Relaxed structures from a DFT study of atomic H adsorbed on Si-terminated tetragonal MoSi2(112) precovered with 12.1 O per nm²

They can include metastable forms and reference structures, such as a clean host or a free molecule. Learned potentials proposed many of the starting structures, and made any amorphous part.

A slab (HMo24O15Si60), relaxed in rev-vdW-DF2 with the first 48 atoms held:
100
Lattice="12.8556 0 0 -3.222 9.6417 0 0 0 22.5" pbc="T T F"
Si 3.178 3.18 6
Si 9.606 3.18 6
Si -0.039 6.394 6
Si 6.389 6.394 6
Si 3.172 9.608 6
Si 9.6 9.608 6
Si 5.609 2.397 6.673
Si 12.036 2.397 6.673
Si 2.392 5.611 6.673
Si 8.82 5.611 6.673
Si -0.825 8.825 6.673
Si 5.603 8.825 6.673
Mo 1.581 1.583 7.321
Mo 8.009 1.583 7.321
Mo 4.793 4.797 7.321
Mo 11.22 4.797 7.321
Mo 1.576 8.011 7.321
Mo 8.004 8.011 7.321
Si 3.982 0.769 7.968
Si 10.41 0.769 7.968
Si 0.765 3.983 7.968
Si 7.193 3.983 7.968
Si 3.977 7.197 7.968
Si 10.404 7.197 7.968
Si 3.196 3.199 8.641
Si 9.624 3.199 8.641
Si -0.02 6.413 8.641
Si 6.407 6.413 8.641
Si 3.191 9.627 8.641
Si 9.619 9.627 8.641
Mo 5.597 2.385 9.289
Mo 12.024 2.385 9.289
Mo 2.38 5.599 9.289
Mo 8.808 5.599 9.289
Mo -0.836 8.813 9.289
Mo 5.591 8.813 9.289
Si 1.57 1.571 9.937
Si 7.997 1.571 9.937
Si 4.781 4.785 9.937
Si 11.209 4.785 9.937
Si 1.564 7.999 9.937
Si 7.992 7.999 9.937
Si 4 0.787 10.609
Si 10.428 0.787 10.609
Si 0.784 4.001 10.609
Si 7.212 4.001 10.609
Si 3.995 7.215 10.609
Si 10.423 7.215 10.609
Mo 3.201 3.193 11.189
Mo 9.613 3.195 11.216
Mo -0.024 6.425 11.193
Mo 6.396 6.413 11.184
Mo 3.183 9.624 11.232
Mo 9.622 9.624 11.221
Si 5.594 2.432 11.998
Si 12.015 2.376 12.039
Si 2.428 5.572 12.006
Si 8.778 5.627 11.98
Si 5.581 8.804 11.995
Si -0.814 8.803 12.119
Si 8.095 1.63 12.535
Si 1.688 1.679 12.524
Si -1.535 4.869 12.495
Si 4.872 4.91 12.531
Si 1.639 8.085 12.531
Si 8.076 8.061 12.546
Mo 0.823 3.988 13.105
Mo 7.201 4.024 13.109
Mo 10.402 7.185 13.126
Mo 10.396 0.725 13.179
Mo 4.056 0.806 13.203
Mo 3.956 7.244 13.191
Si 6.152 0.557 14.441
Si -2.865 9.068 14.549
Si 10.04 2.694 14.582
Si 2.213 5.836 14.582
O 12.228 0.781 14.679
O 9.056 4.035 14.713
O 0.5 5.527 14.697
O 4.052 8.999 14.74
O 5.665 7.078 14.764
Si -0.058 2.443 14.933
O 3.943 2.649 14.853
Si 5.821 8.823 14.875
Si 5.589 3.222 14.966
Si 2.393 3.355 15.045
Si 6.577 5.649 14.986
Si 9.463 5.739 15.01
Si -0.881 6.496 15.002
Si -0.224 9.11 14.951
O 6.338 1.801 15.535
O 11.343 2.996 15.562
O -1.687 9.555 15.603
O 8.004 6.143 15.723
O 0.062 7.694 15.746
O 2.772 4.808 15.78
O 1.253 2.536 15.982
O 5.74 4.55 15.975
O 10.824 5.782 16.012
H 6.086 9.009 16.339

A slab (HMo24O15Si60), relaxed in rev-vdW-DF2 with the first 48 atoms held:
100
Lattice="12.8556 0 0 -3.222 9.6417 0 0 0 22.5" pbc="T T F"
Si 3.178 3.18 6
Si 9.606 3.18 6
Si -0.039 6.394 6
Si 6.389 6.394 6
Si 3.172 9.608 6
Si 9.6 9.608 6
Si 5.609 2.397 6.673
Si 12.036 2.397 6.673
Si 2.392 5.611 6.673
Si 8.82 5.611 6.673
Si -0.825 8.825 6.673
Si 5.603 8.825 6.673
Mo 1.581 1.583 7.321
Mo 8.009 1.583 7.321
Mo 4.793 4.797 7.321
Mo 11.22 4.797 7.321
Mo 1.576 8.011 7.321
Mo 8.004 8.011 7.321
Si 3.982 0.769 7.968
Si 10.41 0.769 7.968
Si 0.765 3.983 7.968
Si 7.193 3.983 7.968
Si 3.977 7.197 7.968
Si 10.404 7.197 7.968
Si 3.196 3.199 8.641
Si 9.624 3.199 8.641
Si -0.02 6.413 8.641
Si 6.407 6.413 8.641
Si 3.191 9.627 8.641
Si 9.619 9.627 8.641
Mo 5.597 2.385 9.289
Mo 12.024 2.385 9.289
Mo 2.38 5.599 9.289
Mo 8.808 5.599 9.289
Mo -0.836 8.813 9.289
Mo 5.591 8.813 9.289
Si 1.57 1.571 9.937
Si 7.997 1.571 9.937
Si 4.781 4.785 9.937
Si 11.209 4.785 9.937
Si 1.564 7.999 9.937
Si 7.992 7.999 9.937
Si 4 0.787 10.609
Si 10.428 0.787 10.609
Si 0.784 4.001 10.609
Si 7.212 4.001 10.609
Si 3.995 7.215 10.609
Si 10.423 7.215 10.609
Mo 3.194 3.193 11.19
Mo 9.609 3.186 11.227
Mo -0.026 6.419 11.192
Mo 6.39 6.417 11.19
Mo 9.625 9.62 11.228
Mo 3.182 9.621 11.28
Si 5.585 8.796 11.933
Si 12.014 2.371 12.018
Si 5.548 2.463 11.98
Si 2.416 5.551 11.993
Si 8.777 5.62 11.996
Si -0.817 8.797 12.057
Si 1.688 1.669 12.528
Si -1.54 4.867 12.498
Si 4.864 4.918 12.531
Si 8.092 8.047 12.518
Si 1.622 8.055 12.512
Si 8.1 1.624 12.569
Mo 0.817 3.973 13.11
Mo 7.188 4.022 13.115
Mo 10.419 7.204 13.149
Mo 10.41 0.725 13.202
Mo 4.055 0.776 13.223
Mo 3.934 7.256 13.211
Si 6.434 0.752 14.148
Si 5.747 8.729 14.439
H 4.863 0.036 14.624
Si 10.049 2.729 14.561
Si 2.2 5.806 14.557
Si -2.98 9.067 14.556
O 12.165 0.808 14.681
O 9.044 4.049 14.715
O 0.49 5.496 14.716
O 4.057 9.016 14.735
Si -0.452 8.972 14.755
Si -0.071 2.457 14.941
O 3.925 2.613 14.875
O 5.634 7.072 14.87
Si 5.556 3.224 14.967
Si 6.577 5.633 15.008
Si 9.457 5.748 15.02
Si -0.885 6.457 15.023
Si 2.382 3.334 15.053
O 6.366 1.83 15.447
O 11.335 3.028 15.562
O -1.78 9.549 15.586
O 7.998 6.145 15.737
O 0.026 7.701 15.707
O 2.781 4.798 15.761
O 1.233 2.538 15.997
O 5.728 4.54 15.987
O 10.811 5.768 16.032

A slab (HMo24O15Si60), relaxed in rev-vdW-DF2 with the first 48 atoms held:
100
Lattice="12.8556 0 0 -3.222 9.6417 0 0 0 22.5" pbc="T T F"
Si 3.178 3.18 6
Si 9.606 3.18 6
Si -0.039 6.394 6
Si 6.389 6.394 6
Si 3.172 9.608 6
Si 9.6 9.608 6
Si 5.609 2.397 6.673
Si 12.036 2.397 6.673
Si 2.392 5.611 6.673
Si 8.82 5.611 6.673
Si -0.825 8.825 6.673
Si 5.603 8.825 6.673
Mo 1.581 1.583 7.321
Mo 8.009 1.583 7.321
Mo 4.793 4.797 7.321
Mo 11.22 4.797 7.321
Mo 1.576 8.011 7.321
Mo 8.004 8.011 7.321
Si 3.982 0.769 7.968
Si 10.41 0.769 7.968
Si 0.765 3.983 7.968
Si 7.193 3.983 7.968
Si 3.977 7.197 7.968
Si 10.404 7.197 7.968
Si 3.196 3.199 8.641
Si 9.624 3.199 8.641
Si -0.02 6.413 8.641
Si 6.407 6.413 8.641
Si 3.191 9.627 8.641
Si 9.619 9.627 8.641
Mo 5.597 2.385 9.289
Mo 12.024 2.385 9.289
Mo 2.38 5.599 9.289
Mo 8.808 5.599 9.289
Mo -0.836 8.813 9.289
Mo 5.591 8.813 9.289
Si 1.57 1.571 9.937
Si 7.997 1.571 9.937
Si 4.781 4.785 9.937
Si 11.209 4.785 9.937
Si 1.564 7.999 9.937
Si 7.992 7.999 9.937
Si 4 0.787 10.609
Si 10.428 0.787 10.609
Si 0.784 4.001 10.609
Si 7.212 4.001 10.609
Si 3.995 7.215 10.609
Si 10.423 7.215 10.609
Mo 3.202 3.192 11.189
Mo 9.607 3.192 11.195
Mo -0.023 6.426 11.192
Mo 6.393 6.413 11.192
Mo 3.193 9.624 11.243
Mo 9.617 9.626 11.217
Si 5.607 2.426 12.005
Si 11.986 2.393 12.037
Si 2.421 5.557 11.987
Si 8.788 5.626 11.975
Si 5.58 8.811 11.957
Si -0.819 8.808 12.117
Si 1.673 1.686 12.525
Si -1.546 4.87 12.508
Si 4.872 4.909 12.533
Si 1.636 8.086 12.525
Si 8.09 8.063 12.534
Si 8.122 1.648 12.573
Mo 0.806 3.99 13.107
Mo 7.212 4.028 13.114
Mo 10.411 7.186 13.119
Mo 10.412 0.738 13.206
Mo 4.048 0.808 13.201
Mo 3.943 7.245 13.214
Si 6.123 0.53 14.452
Si 5.743 8.727 14.456
Si -2.872 9.064 14.549
O 12.236 0.787 14.64
O 9.127 4.029 14.626
Si 2.214 5.808 14.556
O 0.506 5.531 14.688
O 3.942 2.643 14.834
O 4.023 8.964 14.791
O 5.66 7.062 14.876
Si -0.243 9.107 14.946
Si -0.104 2.458 14.963
Si 5.595 3.206 14.967
Si 2.389 3.339 15.032
Si 6.605 5.619 15.019
Si 9.49 5.678 14.985
Si -0.876 6.496 14.996
Si 9.85 2.52 15.072
O 6.31 1.772 15.54
O -1.702 9.544 15.613
O 11.36 2.913 15.714
O 8.041 6.109 15.722
O 0.066 7.696 15.739
O 2.782 4.798 15.76
O 1.256 2.526 15.963
O 5.753 4.521 15.993
O 10.847 5.755 15.995
H 9.024 2.125 16.252

A slab (HMo24O15Si60), relaxed in rev-vdW-DF2 with the first 48 atoms held:
100
Lattice="12.8556 0 0 -3.222 9.6417 0 0 0 22.5" pbc="T T F"
Si 3.178 3.18 6
Si 9.606 3.18 6
Si -0.039 6.394 6
Si 6.389 6.394 6
Si 3.172 9.608 6
Si 9.6 9.608 6
Si 5.609 2.397 6.673
Si 12.036 2.397 6.673
Si 2.392 5.611 6.673
Si 8.82 5.611 6.673
Si -0.825 8.825 6.673
Si 5.603 8.825 6.673
Mo 1.581 1.583 7.321
Mo 8.009 1.583 7.321
Mo 4.793 4.797 7.321
Mo 11.22 4.797 7.321
Mo 1.576 8.011 7.321
Mo 8.004 8.011 7.321
Si 3.982 0.769 7.968
Si 10.41 0.769 7.968
Si 0.765 3.983 7.968
Si 7.193 3.983 7.968
Si 3.977 7.197 7.968
Si 10.404 7.197 7.968
Si 3.196 3.199 8.641
Si 9.624 3.199 8.641
Si -0.02 6.413 8.641
Si 6.407 6.413 8.641
Si 3.191 9.627 8.641
Si 9.619 9.627 8.641
Mo 5.597 2.385 9.289
Mo 12.024 2.385 9.289
Mo 2.38 5.599 9.289
Mo 8.808 5.599 9.289
Mo -0.836 8.813 9.289
Mo 5.591 8.813 9.289
Si 1.57 1.571 9.937
Si 7.997 1.571 9.937
Si 4.781 4.785 9.937
Si 11.209 4.785 9.937
Si 1.564 7.999 9.937
Si 7.992 7.999 9.937
Si 4 0.787 10.609
Si 10.428 0.787 10.609
Si 0.784 4.001 10.609
Si 7.212 4.001 10.609
Si 3.995 7.215 10.609
Si 10.423 7.215 10.609
Mo 3.207 3.189 11.19
Mo 9.621 3.193 11.205
Mo -0.021 6.429 11.195
Mo 6.392 6.414 11.191
Mo 3.18 9.618 11.201
Mo 9.62 9.626 11.222
Si 5.56 8.814 11.944
Si 5.629 2.391 12.024
Si 12.018 2.378 12.022
Si 2.426 5.568 11.992
Si 8.781 5.616 11.995
Si -0.808 8.81 12.135
Si 1.704 1.67 12.53
Si 8.087 1.651 12.54
Si -1.538 4.871 12.491
Si 4.874 4.905 12.537
Si 1.65 8.113 12.549
Si 8.089 8.054 12.523
Mo 0.821 3.985 13.102
Mo 7.199 4.023 13.111
Mo 10.405 7.188 13.127
Mo 10.398 0.734 13.203
Mo 4.063 0.802 13.23
Mo 3.943 7.258 13.209
Si 5.701 8.76 14.451
Si -2.896 9.065 14.547
Si 10.057 2.716 14.589
Si 2.203 5.821 14.566
O 12.218 0.795 14.662
O 9.059 4.038 14.718
O 0.494 5.519 14.697
O 4.044 9.029 14.715
O 3.94 2.641 14.819
Si -0.049 2.45 14.932
O 5.641 7.084 14.865
Si -0.287 9.079 14.909
Si 5.614 3.164 14.992
Si 2.403 3.349 15.032
Si 6.571 5.634 15.005
Si 9.455 5.746 15.013
Si -0.89 6.483 15.003
Si 5.823 0.264 15.123
O 11.358 3.008 15.572
O -1.725 9.547 15.607
O 6.235 1.791 15.703
O 7.999 6.138 15.733
O 0.031 7.688 15.74
O 2.783 4.807 15.763
O 1.265 2.534 15.975
O 5.737 4.529 15.971
O 10.815 5.777 16.015
H 2.24 9.13 16.352

A slab (Mo24O15Si60), relaxed in rev-vdW-DF2 with the first 48 atoms held:
99
Lattice="12.8556 0 0 -3.222 9.6417 0 0 0 22.5" pbc="T T F"
Si 3.178 3.18 6
Si 9.606 3.18 6
Si -0.039 6.394 6
Si 6.389 6.394 6
Si 3.172 9.608 6
Si 9.6 9.608 6
Si 5.609 2.397 6.673
Si 12.036 2.397 6.673
Si 2.392 5.611 6.673
Si 8.82 5.611 6.673
Si -0.825 8.825 6.673
Si 5.603 8.825 6.673
Mo 1.581 1.583 7.321
Mo 8.009 1.583 7.321
Mo 4.793 4.797 7.321
Mo 11.22 4.797 7.321
Mo 1.576 8.011 7.321
Mo 8.004 8.011 7.321
Si 3.982 0.769 7.968
Si 10.41 0.769 7.968
Si 0.765 3.983 7.968
Si 7.193 3.983 7.968
Si 3.977 7.197 7.968
Si 10.404 7.197 7.968
Si 3.196 3.199 8.641
Si 9.624 3.199 8.641
Si -0.02 6.413 8.641
Si 6.407 6.413 8.641
Si 3.191 9.627 8.641
Si 9.619 9.627 8.641
Mo 5.597 2.385 9.289
Mo 12.024 2.385 9.289
Mo 2.38 5.599 9.289
Mo 8.808 5.599 9.289
Mo -0.836 8.813 9.289
Mo 5.591 8.813 9.289
Si 1.57 1.571 9.937
Si 7.997 1.571 9.937
Si 4.781 4.785 9.937
Si 11.209 4.785 9.937
Si 1.564 7.999 9.937
Si 7.992 7.999 9.937
Si 4 0.787 10.609
Si 10.428 0.787 10.609
Si 0.784 4.001 10.609
Si 7.212 4.001 10.609
Si 3.995 7.215 10.609
Si 10.423 7.215 10.609
Mo 3.199 3.193 11.187
Mo 9.613 3.186 11.214
Mo -0.023 6.423 11.194
Mo 6.391 6.414 11.19
Mo 3.189 9.621 11.246
Mo 9.614 9.622 11.222
Si 5.573 8.804 11.945
Si 5.586 2.431 11.998
Si 12.012 2.376 12.025
Si 2.421 5.557 11.985
Si 8.779 5.615 11.997
Si -0.819 8.805 12.118
Si 1.688 1.676 12.524
Si -1.538 4.866 12.494
Si 4.868 4.908 12.53
Si 8.094 8.045 12.528
Si 1.634 8.085 12.53
Si 8.087 1.639 12.556
Mo 0.821 3.982 13.108
Mo 7.195 4.022 13.113
Mo 10.409 7.182 13.129
Mo 10.411 0.723 13.211
Mo 4.052 0.807 13.204
Mo 3.94 7.246 13.213
Si 6.162 0.561 14.415
Si 5.739 8.717 14.441
Si 10.075 2.709 14.597
Si 2.208 5.811 14.554
Si -2.847 9.063 14.555
O 12.256 0.786 14.667
O 9.08 4.035 14.728
O 0.501 5.522 14.696
O 4.034 8.972 14.785
Si -0.034 2.446 14.94
O 3.952 2.644 14.851
O 5.65 7.062 14.88
Si 5.607 3.203 14.974
Si 2.409 3.352 15.043
Si 6.596 5.623 15.018
Si 9.476 5.741 15.02
Si -0.872 6.5 15.004
Si -0.211 9.112 14.963
O 6.332 1.773 15.547
O 11.373 2.995 15.586
O -1.679 9.542 15.621
O 8.02 6.13 15.746
O 0.082 7.692 15.746
O 2.788 4.813 15.766
O 1.278 2.531 15.986
O 5.761 4.521 15.999
O 10.838 5.788 16.02
